Relaxed crystal structures

BiSb3O9 (P21/m), relaxed in HSE06:
{"group": "P2_1/m", "cell": {"a": 5.443, "b": 7.506, "c": 8.074, "beta": 93.9}, "sites": [["Bi", "2e", 0.0493, 0.25, 0.43], ["Sb", "2a", 0, 0, 0], ["Sb", "4f", 0.4699, 0.0053, 0.6983], ["O", "2e", 0.1012, 0.25, 0.9912], ["O", "2e", 0.3532, 0.25, 0.6616], ["O", "2e", 0.4214, 0.25, 0.3087], ["O", "4f", 0.1532, 0.5549, 0.7835], ["O", "4f", 0.2724, 0.5339, 0.4719], ["O", "4f", 0.3148, 0.559, 0.1176]]}

Al(IO3)3 (P63), relaxed in HSE06:
{"group": "P6_3", "cell": {"a": 9.002, "c": 5.353}, "sites": [["Al", "2b", "1/3", "2/3", 0], ["I", "6c", 0.0238, 0.3371, 0.6452], ["O", "6c", 0.0446, 0.2177, 0.8922], ["O", "6c", 0.1318, 0.549, 0.7965], ["O", "6c", 0.1922, 0.7095, 0.2176]]}

IrP3O9 (P-1), relaxed in HSE06:
{"group": "P-1", "cell": {"a": 5.06, "b": 7.147, "c": 10.462, "alpha": 98.43, "beta": 91.65, "gamma": 91.72}, "sites": [["Ir", "1a", 0, 0, 0], ["Ir", "1g", 0, 0.5, 0.5], ["P", "2i", 0.2373, 0.2957, 0.2343], ["P", "2i", 0.4835, 0.0589, 0.8239], ["P", "2i", 0.5007, 0.3499, 0.6461], ["O", "2i", 0.0858, 0.2929, 0.3542], ["O", "2i", 0.0928, 0.257, 0.1065], ["O", "2i", 0.1973, 0.084, 0.8498], ["O", "2i", 0.2095, 0.3645, 0.6259], ["O", "2i", 0.3244, 0.8776, 0.0662], ["O", "2i", 0.3315, 0.6529, 0.4691], ["O", "2i", 0.3925, 0.4924, 0.2383], ["O", "2i", 0.4493, 0.8373, 0.2954], ["O", "2i", 0.4727, 0.1535, 0.2371]]}

InP3O9 (Cc), relaxed in HSE06:
{"group": "Cc", "cell": {"a": 13.704, "b": 6.636, "c": 9.767, "beta": 127.21}, "sites": [["In", "4a", 0, 0.2373, 0], ["P", "4a", 0.1452, 0.1031, 0.8301], ["P", "4a", 0.2445, 0.4297, 0.7326], ["P", "4a", 0.3543, 0.086, 0.6698], ["O", "4a", 0.0398, 0.1238, 0.8357], ["O", "4a", 0.1314, 0.0449, 0.2054], ["O", "4a", 0.1578, 0.4221, 0.1008], ["O", "4a", 0.175, 0.3177, 0.7941], ["O", "4a", 0.2631, 0.263, 0.633], ["O", "4a", 0.2678, 0.0627, 0.0159], ["O", "4a", 0.3643, 0.5025, 0.8873], ["O", "4a", 0.3964, 0.0172, 0.3321], ["O", "4a", 0.4498, 0.1638, 0.6562]]}

InP3O9 (P-1), relaxed in HSE06:
{"group": "P-1", "cell": {"a": 5.302, "b": 7.081, "c": 10.917, "alpha": 98.29, "beta": 91.69, "gamma": 91.66}, "sites": [["In", "1a", 0, 0, 0], ["In", "1g", 0, 0.5, 0.5], ["P", "2i", 0.2449, 0.3046, 0.2338], ["P", "2i", 0.4869, 0.051, 0.8201], ["P", "2i", 0.5073, 0.3401, 0.6469], ["O", "2i", 0.1019, 0.2966, 0.3484], ["O", "2i", 0.1052, 0.2648, 0.1123], ["O", "2i", 0.218, 0.0758, 0.8515], ["O", "2i", 0.2337, 0.3673, 0.6247], ["O", "2i", 0.3187, 0.8822, 0.0806], ["O", "2i", 0.3234, 0.6643, 0.4599], ["O", "2i", 0.3888, 0.5056, 0.2398], ["O", "2i", 0.4562, 0.8524, 0.2988], ["O", "2i", 0.4774, 0.1665, 0.2346]]}

LaP3O9 (C2221), relaxed in HSE06:
{"group": "C222_1", "cell": {"a": 8.68, "b": 11.347, "c": 7.458}, "sites": [["La", "4a", 0.1285, 0, 0], ["P", "4a", 0.748, 0, 0], ["P", "8c", 0.0064, 0.3253, 0.4509], ["O", "4b", 0, 0.3725, 0.25], ["O", "8c", 0.0247, 0.1974, 0.0393], ["O", "8c", 0.139, 0.3919, 0.9635], ["O", "8c", 0.1489, 0.3725, 0.5331], ["O", "8c", 0.1561, 0.0171, 0.6653]]}
